Relaxed structures from a DFT study of these cases:
- the reaction O-H* + MoO2Cl2 → O-MoO2Cl* + HCl on amorphous TiO2 with 4.1 OH per nm²
- the reaction O-H* + MoO2Cl2 → O-MoOCl2(OH)* on amorphous TiO2 with 4.1 OH per nm²
- the reaction MoO2Cl2 → MoO2Cl* + Cl* on amorphous TiO2 with 4.1 OH per nm²
- MoO2Cl2 adsorbed on amorphous TiO2 with 4.1 OH per nm²

They can include metastable forms and reference structures, such as a clean host or a free molecule. Learned potentials proposed many of the starting structures, and made any amorphous part.

A slab (Cl2H6MoO77Ti36), relaxed in r2SCAN+rVV10 with the first 47 atoms held:
122
Lattice="13 0 0 -6.5 11.2583 0 0 0 30" pbc="T T F"
O 7.145 3.862 6
O -3.152 5.491 6.403
O 4.19 3.112 6.476
O 3.922 0.177 6.751
Ti 8.773 4.061 6.781
O -2.293 8.465 6.923
O 9.6 2.466 7.042
Ti 5.65 3.967 7.07
Ti -2.344 6.75 7.475
Ti 3.905 1.723 7.724
O 5.365 5.664 7.66
Ti -2.189 10.043 7.885
O -0.652 6.258 7.987
Ti 9.406 1.253 8.396
O 8.118 4.448 8.43
O 4.618 8.38 8.356
O 4.009 11.092 8.418
O 5.609 2.754 8.466
O 7.615 0.843 8.588
O 2.293 1.978 8.579
O -0.467 9.516 8.633
O -3.709 9.711 8.83
Ti 5.281 6.845 9.042
O 4.681 0.531 9.054
O -3.212 6.684 9.059
O 7.301 7.459 9.077
O 1.489 4.777 9.332
O 6.505 10.214 9.357
Ti 4.756 9.804 9.48
Ti 6.247 1.338 9.596
Ti 8.244 5.801 9.605
Ti 0.101 5.889 9.558
Ti -5.105 9.102 9.731
O 9.809 2.031 9.945
O 3.756 6.204 9.909
Ti 1.299 1.832 10.098
Ti 0.307 9.35 10.187
O 2.165 9.78 10.227
O -0.526 1.768 10.281
O 6.402 5.481 10.282
O 0.693 7.411 10.531
Ti 2.87 4.807 10.566
O -1.097 5.112 10.661
O 4.293 3.589 10.766
O 5.373 8.192 10.752
O -0.17 11.157 10.923
O 1.778 0.325 10.963
O 6.779 2.562 11.067
Ti 10.991 1.423 11.204
O 8.898 5.034 11.153
O -1.396 8.987 11.239
O 1.809 3.081 11.347
O 4.372 10.722 11.282
Ti 5.811 4.256 11.439
O -4.39 8.776 11.434
Ti -2.455 4.948 11.834
Ti 2.652 10.138 11.965
O 10.691 3.059 12.148
O 1.978 5.531 12.095
O 8.757 0.722 12.161
Ti 1.525 7.298 12.276
Ti -2.825 8.58 12.316
O 4.713 5.591 12.371
Ti 5.089 7.513 12.372
O 3.122 8.147 12.367
O 0.913 9.354 12.414
O -2.46 6.766 12.515
Ti -0.759 10.454 12.589
Ti 2.137 0.075 12.737
Ti 7.45 1.855 12.691
O -2.685 10.621 12.732
O 6.815 7.03 12.966
O 11.889 1.18 13.09
Ti 1.883 3.371 13.22
O 6.36 3.873 13.301
O 6.263 0.735 13.474
O 5.436 9.004 13.477
O 2.148 1.631 13.605
O -5.573 10.344 13.641
O -2.197 4.765 13.786
O 0.452 6.827 13.803
Ti -1.442 2.99 13.871
O 0.268 3.691 13.935
H 0.218 5.887 13.901
O -1.191 9.079 13.882
Ti 7.337 8.4 14.004
Ti 5.289 10.802 13.974
O -3.765 8.189 14.06
O 3.439 10.554 14.147
O 8.375 2.564 14.151
O 3.271 4.019 14.205
Ti 4.803 4.933 14.191
Ti -2.926 6.442 14.419
O 4.419 6.674 14.666
O 8.529 5.636 14.973
H 7.045 0.432 15.073
Ti 7.524 4.152 15.054
Ti -0.337 8.201 15.143
O 1.399 8.799 15.247
O 10.789 2.428 15.366
O -1.631 6.9 15.561
O 7.759 0.369 15.735
O 5.907 4.645 15.673
O 6.772 8.122 15.691
O 5.803 11.16 15.684
Ti 9.081 1.864 15.83
Ti 2.636 9.974 15.855
Ti 5.078 7.531 16.146
H 6.448 10.592 16.125
O 4.006 8.95 16.422
O 8.255 3.266 16.527
H 10.882 0.359 16.735
O -0.798 9.32 16.696
H -1.755 9.456 16.744
O 9.906 0.388 16.802
Cl 4.903 0.781 17.013
H 5.405 5.622 17.597
O 5.065 6.527 17.627
O 1.58 9.84 17.642
Mo 0.122 10.748 17.994
Cl 7.553 1.351 18.911
O -0.548 10.059 19.35

A slab (H6O75Ti36), relaxed in r2SCAN+rVV10 with the first 47 atoms held:
117
Lattice="13 0 0 -6.5 11.2583 0 0 0 30" pbc="T T F"
O 7.145 3.862 6
O -3.152 5.491 6.403
O 4.19 3.112 6.476
O 3.922 0.177 6.751
Ti 8.773 4.061 6.781
O -2.293 8.465 6.923
O 9.6 2.466 7.042
Ti 5.65 3.967 7.07
Ti -2.344 6.75 7.475
Ti 3.905 1.723 7.724
O 5.365 5.664 7.66
Ti -2.189 10.043 7.885
O -0.652 6.258 7.987
Ti 9.406 1.253 8.396
O 8.118 4.448 8.43
O 4.618 8.38 8.356
O 4.009 11.092 8.418
O 5.609 2.754 8.466
O 7.615 0.843 8.588
O 2.293 1.978 8.579
O -0.467 9.516 8.633
O -3.709 9.711 8.83
Ti 5.281 6.845 9.042
O 4.681 0.531 9.054
O -3.212 6.684 9.059
O 7.301 7.459 9.077
O 1.489 4.777 9.332
O 6.505 10.214 9.357
Ti 4.756 9.804 9.48
Ti 6.247 1.338 9.596
Ti 8.244 5.801 9.605
Ti 0.101 5.889 9.558
Ti -5.105 9.102 9.731
O 9.809 2.031 9.945
O 3.756 6.204 9.909
Ti 1.299 1.832 10.098
Ti 0.307 9.35 10.187
O 2.165 9.78 10.227
O -0.526 1.768 10.281
O 6.402 5.481 10.282
O 0.693 7.411 10.531
Ti 2.87 4.807 10.566
O -1.097 5.112 10.661
O 4.293 3.589 10.766
O 5.373 8.192 10.752
O -0.17 11.157 10.923
O 1.778 0.325 10.963
O 6.781 2.569 11.073
Ti 10.989 1.424 11.197
O 8.903 5.038 11.155
O 1.807 3.08 11.344
O -1.387 8.983 11.261
O 4.386 10.725 11.274
Ti 5.808 4.258 11.444
O -4.387 8.755 11.431
Ti -2.452 4.95 11.838
Ti 2.661 10.129 11.959
O 10.704 3.055 12.148
O 1.96 5.519 12.1
O 8.766 0.723 12.162
Ti 1.507 7.296 12.299
Ti -2.826 8.579 12.326
O 4.686 5.587 12.364
Ti 5.069 7.502 12.361
O 3.122 8.131 12.36
O 0.93 9.359 12.43
O -2.441 6.763 12.529
Ti -0.753 10.432 12.618
Ti 2.145 0.086 12.73
Ti 7.455 1.848 12.684
O -2.699 10.62 12.718
O 6.796 6.988 12.992
O 11.911 1.181 13.09
Ti 1.871 3.39 13.216
O 6.338 3.894 13.315
O 6.251 0.748 13.467
O 5.453 8.986 13.454
O 2.154 1.643 13.594
O -5.588 10.34 13.618
O -2.223 4.746 13.794
Ti -1.456 2.999 13.883
O 0.258 3.675 13.95
O 0.495 6.901 13.858
O -1.186 9.137 13.926
Ti 5.403 10.799 13.918
H 0.26 5.966 13.982
Ti 7.324 8.366 14.003
O 3.47 10.484 14.022
O 8.381 2.606 14.131
O -3.779 8.18 14.06
O 3.254 4.029 14.216
Ti 4.782 4.953 14.191
Ti -2.926 6.436 14.428
O 4.382 6.694 14.658
H 7.068 0.372 15.021
O 8.525 5.622 15.012
Ti 7.495 4.162 15.057
Ti -0.402 8.298 15.306
O 10.783 2.402 15.379
O 1.371 8.872 15.407
O -1.635 6.862 15.548
O 7.855 0.346 15.593
Ti 2.691 10.044 15.642
O 5.88 4.669 15.68
O 6.731 8.145 15.695
O 5.779 11.103 15.664
Ti 9.057 1.869 15.804
Ti 5.022 7.567 16.139
H 6.252 10.396 16.129
O 3.972 8.99 16.429
O 8.176 3.211 16.538
O 9.818 0.343 16.826
O -0.937 9.194 16.787
H 10.789 0.323 16.867
H -1.792 9.064 17.208
H 5.37 5.661 17.545
O 5.009 6.555 17.623
